Relaxed structures from a DFT study of randomly placed Ir vacancies in IrSi (Pnma); 3.0 per 100 lattice sites, or 6% of the Ir sites

They can include metastable forms, forms that only their symmetry keeps from distorting, and reference structures, such as a clean host or a free molecule. Many lattices were held, and may come from another functional. Learned potentials proposed many of the starting structures, and made any amorphous part.

A periodic cell (94 Ir and 100 Si atoms), relaxed in PBEsol with the lattice free:
194
Lattice="-5.5332 -3.2152 12.4829 -5.535 12.8582 -0.0017 -11.054 -6.422 -6.2345" pbc="T T T"
Si -14.829 2.33 -5.903
Ir -11.021 -2.198 -4.996
Ir -11.037 -5.641 -4.894
Ir -13.779 -2.269 -4.429
Ir -13.8 0.746 -4.388
Ir -13.809 7.311 -4.414
Ir -13.817 3.81 -4.34
Si -12.005 -3.921 -3.553
Si -12.118 5.554 -3.624
Si -12.041 8.898 -3.557
Si -12.06 -0.742 -3.425
Si -12.101 2.319 -3.447
Si -10.077 3.896 -2.808
Si -10.029 -5.598 -2.691
Si -10.007 -2.313 -2.723
Si -15.575 0.753 -2.737
Si -10.038 0.805 -2.736
Si -10.101 7.199 -2.687
Si -15.544 3.928 -2.593
Ir -8.367 5.437 -1.961
Ir -13.992 5.634 -1.971
Ir -13.831 -3.88 -1.888
Ir -8.281 -3.911 -1.884
Ir -13.85 -0.792 -1.796
Ir -8.296 -0.709 -1.781
Ir -13.855 2.193 -1.76
Ir -8.327 2.375 -1.838
Ir -8.323 8.922 -1.831
Ir -11.165 5.46 -1.354
Ir -5.589 5.511 -1.387
Ir -11.046 -3.939 -1.298
Ir -5.536 2.453 -1.287
Ir -11.083 8.886 -1.289
Ir -11.061 -0.726 -1.162
Ir -5.515 -0.652 -1.175
Ir -16.605 2.266 -1.165
Ir -11.111 2.331 -1.201
Si -12.76 -5.564 -0.459
Si -18.316 4.013 -0.5
Si -12.812 7.213 -0.501
Si -7.341 7.167 -0.52
Si -12.763 -2.373 -0.351
Si -7.243 -2.348 -0.355
Si -1.752 0.881 -0.406
Si -12.942 3.985 -0.439
Si -7.322 3.972 -0.37
Si -7.295 0.859 -0.28
Si -7.28 10.439 -0.293
Si -12.725 0.757 -0.189
Si -14.997 5.653 0.205
Si -9.244 -4.018 0.332
Si -3.727 2.535 0.324
Si -9.356 5.598 0.267
Si -3.781 5.655 0.269
Si -14.849 -3.926 0.375
Si -9.33 8.803 0.356
Si -14.882 -0.892 0.455
Si -9.318 -0.754 0.533
Si -9.417 2.385 0.48
Si -3.733 -0.798 0.558
Si -14.831 2.359 0.551
Ir -11.021 -5.592 1.188
Ir -11.113 4.034 1.216
Ir -16.616 4.092 1.226
Ir -5.51 4.113 1.247
Ir -11.052 7.16 1.2
Ir -5.528 7.166 1.234
Ir -5.478 -2.46 1.325
Ir -10.963 -2.45 1.261
Ir -5.525 0.972 1.339
Ir -16.522 0.631 1.435
Ir -5.516 10.307 1.381
Ir -13.793 -5.485 1.824
Ir -13.761 -2.421 1.837
Ir -2.752 0.997 1.835
Ir -8.303 4.109 1.823
Ir -13.883 4.198 1.81
Ir -13.804 7.198 1.771
Ir -8.287 7.158 1.775
Ir -8.211 -2.482 1.872
Ir -8.359 0.885 1.943
Ir -19.336 3.976 1.86
Ir -13.68 0.651 1.982
Ir -8.289 10.237 1.958
Si -12.204 2.435 2.62
Si -6.704 12.025 2.589
Si -12.025 -4.01 2.745
Si -11.971 -0.822 2.7
Si -6.464 -0.772 2.722
Si -17.585 2.376 2.725
Si -12.13 5.623 2.727
Si -17.662 5.673 2.686
Si -12.04 8.776 2.736
Si -17.588 -1.035 2.758
Si -6.557 2.533 2.765
Si -6.579 5.622 2.78
Si -6.552 8.727 2.814
Si -15.565 -2.437 3.373
Si -10.118 4.067 3.415
Si -10.045 7.167 3.434
Si -10.035 -5.659 3.451
Si -15.58 -5.546 3.535
Si -9.972 -2.452 3.51
Si -4.497 0.919 3.534
Si -15.654 4.067 3.499
Si -4.506 4.072 3.469
Si -4.527 -2.437 3.664
Si -15.481 0.758 3.684
Si -9.938 0.867 3.7
Ir -13.93 -3.971 4.341
Ir -13.895 -0.977 4.329
Ir -13.852 -7.093 4.385
Ir -8.299 -4.123 4.381
Ir -8.234 -0.844 4.41
Ir -2.694 -0.72 4.368
Ir -19.341 2.346 4.433
Ir -13.857 2.62 4.379
Ir -8.344 2.651 4.376
Ir -13.889 5.62 4.422
Ir -8.358 5.603 4.426
Ir -8.32 8.619 4.434
Ir -11.036 -0.862 4.915
Ir -11.133 2.574 4.934
Ir -16.589 -7.171 4.996
Ir -11.085 -4.057 4.959
Ir -5.482 -0.639 5.022
Ir -16.589 2.394 4.99
Ir -5.57 2.564 5.039
Ir -11.136 5.601 5.001
Ir -16.651 5.698 4.987
Ir -11.069 8.655 4.987
Ir -5.577 5.593 5.058
Si -12.875 0.801 5.699
Si -7.175 -2.461 5.809
Si -18.223 -2.442 5.809
Si -18.289 0.701 5.793
Si -7.32 0.927 5.794
Si -18.398 4.057 5.82
Si -12.829 -5.552 5.888
Si -12.771 -2.439 5.873
Si -12.839 7.182 5.918
Si -12.763 4.056 6.006
Si -7.236 4.055 6.02
Si -7.279 7.125 5.982
Si -14.962 -0.902 6.43
Si -14.949 -3.947 6.468
Si -9.267 -4.015 6.595
Si -9.466 2.505 6.624
Si -14.848 -7.123 6.681
Si -9.204 -0.813 6.654
Si -3.721 -0.771 6.679
Si -20.308 2.343 6.733
Si -14.844 2.366 6.704
Si -9.441 5.585 6.666
Si -14.897 5.654 6.676
Si -9.256 8.77 6.667
Ir -16.558 -2.418 7.434
Ir -11.08 0.739 7.406
Ir -5.474 -2.485 7.515
Ir -10.984 -2.407 7.513
Ir -16.599 0.591 7.45
Ir -16.568 4.007 7.508
Ir -11.04 -5.477 7.551
Ir -5.526 0.978 7.564
Ir -11.042 7.239 7.554
Ir -13.846 0.578 8
Ir -8.302 0.952 8.012
Ir -13.794 -5.422 8.096
Ir -8.221 -2.505 8.11
Ir -13.783 -2.435 8.069
Ir -8.413 4.043 8.115
Ir -13.818 7.272 8.126
Ir -13.744 4.08 8.173
Ir -8.258 7.086 8.161
Si -12.18 2.36 8.794
Si -6.506 -0.769 8.895
Si -6.575 2.62 8.883
Si -12.097 5.622 8.944
Si -12.073 -0.831 8.967
Si -12.047 -3.934 9.069
Si -12.051 8.838 9.06
Si -10.061 0.786 9.625
Si -10.068 -5.539 9.809
Si -9.951 -2.373 9.778
Si -4.47 -2.4 9.802
Si -10.111 3.988 9.787
Si -10.045 7.243 9.793
Ir -8.284 -0.653 10.547
Ir -8.252 2.441 10.575
Ir -8.258 5.497 10.626
Ir -8.284 -4.038 10.736
Ir -11.095 5.633 11.184
Ir -11.05 8.849 11.285
Si -7.162 0.923 12.025

A periodic cell (94 Ir and 100 Si atoms), relaxed in PBEsol with the lattice free:
194
Lattice="11.0528 3.2263 6.2353 0.0026 -12.9017 6.2294 5.5194 -6.4516 -12.4575" pbc="T T T"
Ir 8.255 -5.802 -10.701
Si 6.501 -5.714 -9.063
Si 6.479 -12.043 -8.901
Si 6.471 -9.118 -8.931
Ir 8.361 -7.33 -8.136
Ir 8.187 -10.571 -8.036
Ir 5.542 -7.338 -7.619
Ir 5.469 -4.152 -7.559
Ir 10.999 -4.072 -7.64
Ir 5.462 -13.675 -7.494
Si 9.348 -8.89 -6.675
Si 3.748 -5.715 -6.711
Si 9.365 -5.74 -6.749
Si 9.273 -12.097 -6.505
Si 7.312 -7.298 -5.956
Si 12.683 -7.235 -6.036
Si 12.78 -4.119 -5.956
Si 7.261 -4.126 -5.936
Si 7.323 -16.89 -5.751
Si 7.14 -13.594 -5.761
Si 7.203 -10.421 -5.829
Ir 5.517 -18.612 -5.06
Ir 11.082 -5.699 -5.09
Ir 5.586 -8.816 -5.025
Ir 11.075 -8.792 -5.017
Ir 5.542 -5.764 -5.035
Ir 5.549 -15.278 -4.944
Ir 11.071 -12.039 -4.867
Ir 2.777 -5.7 -4.452
Ir 2.763 -2.553 -4.462
Ir 8.327 -8.824 -4.374
Ir 13.815 -8.632 -4.412
Ir 8.319 -5.71 -4.45
Ir 13.895 -5.684 -4.416
Ir 8.281 -2.578 -4.442
Ir 13.81 -2.61 -4.441
Ir 8.391 -15.154 -4.282
Ir 8.207 -12.015 -4.342
Si 9.932 -16.896 -3.669
Si 4.476 -16.972 -3.605
Si 4.544 -10.453 -3.561
Si 4.507 -4.089 -3.575
Si 15.577 -4.131 -3.619
Si 4.53 -13.656 -3.516
Si 10.059 -13.679 -3.483
Si 10.046 -10.408 -3.462
Si 4.486 -7.248 -3.481
Si 10.043 -7.236 -3.503
Si 15.625 -7.094 -3.51
Si 10.021 -4.099 -3.535
Si 12.067 -8.776 -2.775
Si 6.521 -5.666 -2.813
Si 12.071 -5.693 -2.797
Si 6.505 -2.483 -2.786
Si 12.057 -2.506 -2.792
Si 6.512 -15.33 -2.67
Si 6.545 -8.808 -2.738
Si 12.198 -15.338 -2.629
Si 6.617 -12.03 -2.602
Si 12.031 -12.035 -2.568
Ir 8.234 -17.056 -1.949
Ir 13.77 -10.296 -1.871
Ir 13.809 -4.171 -1.889
Ir 2.705 -4.068 -1.868
Ir 8.249 -4.116 -1.864
Ir 2.745 -1.006 -1.894
Ir 13.838 -13.662 -1.761
Ir 8.306 -13.636 -1.771
Ir 2.756 -10.483 -1.81
Ir 8.28 -10.359 -1.798
Ir 13.891 -7.309 -1.827
Ir 8.258 -7.189 -1.843
Ir 2.718 -7.135 -1.828
Ir 11.056 -13.796 -1.27
Ir 5.535 -13.648 -1.284
Ir 5.503 -10.378 -1.296
Ir 5.477 -7.202 -1.271
Ir 11.047 -7.21 -1.259
Ir 5.48 -4.103 -1.306
Ir 11.031 -4.134 -1.309
Ir 5.517 -0.917 -1.267
Ir 11.014 -0.936 -1.335
Ir 11.029 -10.265 -1.213
Si 3.764 -15.363 -0.48
Si 9.238 -15.386 -0.465
Si 14.832 -15.402 -0.494
Si 9.325 -12.019 -0.372
Si 14.774 -12.002 -0.364
Si 3.711 -8.808 -0.379
Si 14.947 -5.728 -0.44
Si 9.304 -2.505 -0.389
Si 3.781 -12.054 -0.317
Si 9.29 -8.771 -0.32
Si 14.981 -8.84 -0.326
Si 9.316 -5.65 -0.337
Si 3.722 -5.607 -0.317
Si 3.79 -2.491 -0.348
Si 7.26 -4.089 0.341
Si 12.845 -4.099 0.316
Si 12.772 -0.877 0.309
Si 7.27 -10.408 0.437
Si 12.802 -10.381 0.419
Si 7.255 -7.211 0.385
Si 12.887 -7.221 0.382
Si 1.629 -4.007 0.39
Si 1.677 -0.964 0.392
Si 7.311 -0.888 0.405
Si 7.311 -13.687 0.478
Si 12.83 -13.729 0.486
Si 1.723 -10.429 0.487
Si 1.691 -7.226 0.48
Ir 11.046 -15.457 1.207
Ir 5.528 -15.363 1.21
Ir 11.059 -12.056 1.287
Ir 5.551 -12.031 1.335
Ir 5.517 -8.795 1.281
Ir 11.129 -8.692 1.321
Ir 11.11 -5.654 1.317
Ir 5.544 -5.616 1.301
Ir 11.071 -2.581 1.252
Ir 5.559 -2.526 1.34
Ir 8.27 0.815 1.742
Ir 2.795 -12.024 1.945
Ir 8.309 -11.986 1.914
Ir 13.807 -11.973 1.87
Ir 2.719 -8.812 1.872
Ir 13.992 -8.812 1.888
Ir 8.318 -8.739 1.882
Ir 2.769 -5.561 1.891
Ir 8.324 -5.635 1.878
Ir 13.869 -5.598 1.883
Ir 8.315 -2.603 1.884
Ir 2.725 -2.543 1.871
Si 10.015 -13.762 2.621
Si 4.477 -0.844 2.626
Si 10.004 -0.846 2.597
Si 4.514 -13.736 2.679
Si 10.077 -10.397 2.734
Si 4.544 -10.425 2.78
Si 4.49 -7.219 2.772
Si 10.055 -7.192 2.845
Si 4.526 -4.056 2.838
Si 10.053 -4.094 2.821
Si 6.494 0.748 3.444
Si 12.032 0.713 3.398
Si 1.071 -8.806 3.512
Si 6.512 -8.786 3.529
Si 12.108 -8.811 3.536
Si 6.542 -5.641 3.529
Si 12.052 -2.436 3.459
Si 6.585 -12.075 3.642
Si 12.03 -12.076 3.577
Si 12.111 -5.612 3.58
Si 6.591 -2.46 3.624
Si 1.051 -12.102 3.655
Ir 8.268 -13.879 4.337
Ir 13.768 -13.77 4.284
Ir 8.155 -0.766 4.26
Ir 13.823 -10.408 4.439
Ir 8.276 -10.279 4.395
Ir 2.724 -7.203 4.436
Ir 2.781 -10.3 4.451
Ir 8.258 -7.175 4.472
Ir 8.282 -4.177 4.483
Ir 11.05 -10.366 4.988
Ir 0.018 -10.333 4.96
Ir 5.512 -10.341 5.042
Ir 10.969 -0.856 4.954
Ir 11.043 2.216 4.958
Ir 5.482 -7.203 5.07
Ir 11.039 -7.176 5.093
Ir 5.517 -4.091 5.053
Ir 11.021 -4.015 5.063
Si 3.739 -12.131 5.722
Si 9.243 -12.082 5.693
Si 9.246 -2.394 5.819
Si 9.319 -8.795 5.931
Si 9.392 0.736 5.907
Si 3.842 -8.784 6.004
Si 9.414 -5.648 6.066
Si 12.846 -10.468 6.688
Si 7.242 -10.393 6.673
Si 7.197 -7.256 6.729
Si 7.353 -4.009 6.762
Ir 11.045 -12.116 7.396
Ir 5.501 -12.079 7.473
Ir 11.037 -2.391 7.526
Ir 11.08 -8.83 7.583
Ir 8.265 -8.807 8.134
Ir 8.39 -5.72 8.218
Si 10.073 -10.53 8.913
Si 9.942 -4.003 8.873
Si 10.083 -7.211 8.987
Ir 8.29 -10.661 10.546

A periodic cell (94 Ir and 100 Si atoms), relaxed in PBEsol with the lattice free:
194
Lattice="5.5157 -9.7462 -6.223 -11.0307 -9.7459 -0.0006 -5.5138 6.4953 -12.4414" pbc="T T T"
Ir -5.453 -8.963 -17.402
Ir -5.507 -5.761 -17.415
Ir -11.025 -12.162 -17.322
Ir -8.266 -12.135 -16.801
Ir -8.223 -9.026 -16.794
Ir -2.775 -5.733 -16.833
Ir -2.764 -2.308 -16.809
Si -1.13 -4.056 -16.031
Si -6.476 -4.038 -16.001
Si -6.522 -10.554 -15.885
Si -12.045 -10.505 -15.925
Si -12.007 -7.36 -15.882
Si -6.538 -7.339 -15.947
Si -10.009 -8.963 -15.156
Si -4.536 -5.689 -15.153
Si -10.042 -12.202 -15.075
Si -4.477 -8.931 -15.139
Si -9.991 -5.703 -15.1
Si 0.99 -5.617 -15.092
Si -4.522 -2.361 -15.141
Ir -8.399 -13.768 -14.273
Ir -8.301 -7.382 -14.282
Ir -2.768 -7.268 -14.295
Ir -8.26 -4.002 -14.295
Ir -2.691 -4.041 -14.295
Ir -8.308 -0.706 -14.302
Ir -2.797 -0.68 -14.298
Ir -8.298 -10.624 -14.159
Ir -13.804 -7.443 -14.236
Ir -5.515 -10.498 -13.679
Ir -5.551 -7.329 -13.705
Ir -0.006 -7.313 -13.744
Ir -11.033 -4.058 -13.708
Ir -5.487 -4.026 -13.748
Ir -5.55 -0.681 -13.692
Ir -11.058 -10.522 -13.65
Ir -11.051 -7.405 -13.638
Ir -5.523 2.375 -13.6
Si -7.137 -12.203 -12.881
Si -1.781 -8.956 -12.876
Si -12.817 -5.725 -12.859
Si -7.302 -5.687 -12.88
Si -1.688 -5.635 -12.881
Si -7.265 -2.378 -12.876
Si -1.726 -2.399 -12.906
Si -7.3 -8.953 -12.776
Si -12.765 -2.429 -12.829
Si -12.66 -8.948 -12.663
Si -7.147 0.808 -12.671
Si -9.392 -13.807 -12.086
Si -3.777 -7.313 -12.084
Si -9.284 -0.796 -12.08
Si -3.829 -0.716 -12.052
Si -3.718 -10.568 -12.017
Si -9.338 -7.368 -11.986
Si 1.776 -7.321 -12.027
Si -14.773 -4.036 -12.032
Si -9.251 -4.043 -12.05
Si -3.708 -4.048 -12.036
Si -9.28 2.381 -12.038
Si -9.401 -10.542 -11.896
Si -3.775 2.369 -11.934
Ir -5.505 -12.204 -11.197
Ir 0.001 -8.958 -11.211
Ir -11.029 -5.697 -11.202
Ir -5.505 -5.64 -11.204
Ir 0.003 -5.63 -11.173
Ir 0.078 -2.474 -11.197
Ir -11.017 -2.392 -11.162
Ir -5.493 -2.403 -11.236
Ir -5.526 -8.973 -11.143
Ir -5.514 4.035 -11.098
Ir -2.731 -2.312 -10.657
Ir -8.28 -15.377 -10.617
Ir -2.768 -8.898 -10.603
Ir -2.755 -5.772 -10.609
Ir -13.797 -5.65 -10.594
Ir -8.257 -5.709 -10.622
Ir -8.266 -2.377 -10.615
Ir -2.636 -12.22 -10.537
Ir -8.332 -8.956 -10.54
Ir -8.133 0.746 -10.512
Ir -2.668 0.738 -10.49
Si -6.573 -13.771 -9.761
Si -6.568 -10.626 -9.761
Si -1.033 -10.577 -9.795
Si -12.055 -7.334 -9.803
Si -6.55 -4.023 -9.776
Si -1.172 -4.041 -9.848
Si -6.511 -0.815 -9.764
Si -0.963 -0.817 -9.755
Si -6.527 2.379 -9.762
Si -6.488 -7.291 -9.741
Si -1.007 -7.327 -9.739
Si -12.047 -4.06 -9.749
Si -9.919 -12.213 -9.034
Si 1.005 -8.914 -8.961
Si -10.02 -5.694 -8.99
Si -4.533 -5.66 -8.951
Si -4.523 -2.437 -9.029
Si -4.557 -15.435 -8.939
Si -4.503 -12.198 -8.938
Si -4.554 -8.944 -8.896
Si 1.003 -5.615 -8.904
Si -10.065 -2.435 -8.909
Si -9.897 -8.966 -8.803
Si -4.309 0.781 -8.751
Ir -8.381 -13.81 -8.151
Ir -8.263 -10.729 -8.089
Ir -2.773 -10.535 -8.064
Ir -2.78 -7.272 -8.065
Ir 2.754 -7.257 -8.109
Ir -8.274 -7.232 -8.077
Ir -8.304 -3.974 -8.08
Ir -2.741 -4.026 -8.118
Ir -2.749 -0.992 -8.061
Ir -2.753 2.553 -8.067
Ir -2.785 -13.841 -8.048
Ir 2.767 -10.499 -8.025
Ir -8.279 -0.925 -8.038
Ir -5.534 -17.116 -7.517
Ir -5.555 -13.79 -7.478
Ir -11.017 -10.649 -7.544
Ir -5.537 -10.635 -7.465
Ir -0.011 -10.551 -7.544
Ir -11.048 -7.299 -7.548
Ir -5.529 -7.25 -7.49
Ir -0.01 -7.259 -7.524
Ir -11.075 -4.146 -7.5
Ir -5.542 -3.958 -7.483
Ir -5.534 -0.888 -7.501
Si -7.271 -8.945 -6.694
Si -1.727 -5.611 -6.677
Si -1.798 0.761 -6.704
Si -1.768 -15.462 -6.615
Si -7.23 -15.42 -6.643
Si -7.254 -12.254 -6.566
Si -1.768 -12.181 -6.637
Si -1.768 -8.903 -6.627
Si 3.756 -8.888 -6.592
Si -12.808 -5.644 -6.573
Si -7.276 -5.633 -6.631
Si -1.65 -2.544 -6.627
Si -7.162 -2.444 -6.486
Si 1.637 -4.045 -5.979
Si -3.771 -17.072 -5.862
Si 1.75 -7.219 -5.865
Si -3.722 -13.823 -5.797
Si -9.261 -10.657 -5.823
Si -3.78 -10.559 -5.814
Si 1.738 -10.525 -5.771
Si -9.294 -7.327 -5.83
Si -3.721 -7.264 -5.819
Si -9.265 -4.062 -5.843
Si -3.86 -3.979 -5.815
Si -3.821 -0.914 -5.814
Ir -5.463 -15.44 -4.971
Ir -11.03 -9.048 -5.006
Ir -5.501 -8.894 -4.978
Ir 0.01 -8.82 -4.977
Ir -11.022 -5.651 -4.959
Ir -5.505 -5.66 -4.991
Ir 0.019 -5.593 -5.034
Ir 0.023 -2.51 -4.966
Ir -5.486 -12.266 -4.901
Ir -2.73 -12.154 -4.366
Ir -8.269 -8.99 -4.436
Ir -2.74 -8.937 -4.381
Ir -8.274 -5.675 -4.386
Ir -2.735 -5.564 -4.399
Ir 2.788 -5.572 -4.421
Ir -2.753 0.713 -4.404
Ir -8.243 -12.322 -4.335
Ir -2.788 -2.464 -4.328
Si -12.031 -7.352 -3.587
Si -6.536 -4.053 -3.554
Si -6.492 -10.571 -3.536
Si -6.549 -7.308 -3.541
Si -1.05 -7.236 -3.539
Si -0.998 -0.848 -3.487
Si -0.986 -4.069 -3.442
Si -10.029 -8.969 -2.764
Si -4.532 -5.682 -2.781
Si 0.996 -5.635 -2.775
Si -4.516 -8.918 -2.718
Si -4.368 -2.451 -2.592
Si 1.056 -2.479 -2.637
Ir -8.272 -10.519 -1.854
Ir -8.311 -7.344 -1.874
Ir -2.76 -4.199 -1.8
Ir -5.55 -7.267 -1.293
Ir -5.542 -4.083 -1.329
Ir -0.001 -0.823 -1.247
Si -1.768 -2.465 -0.404
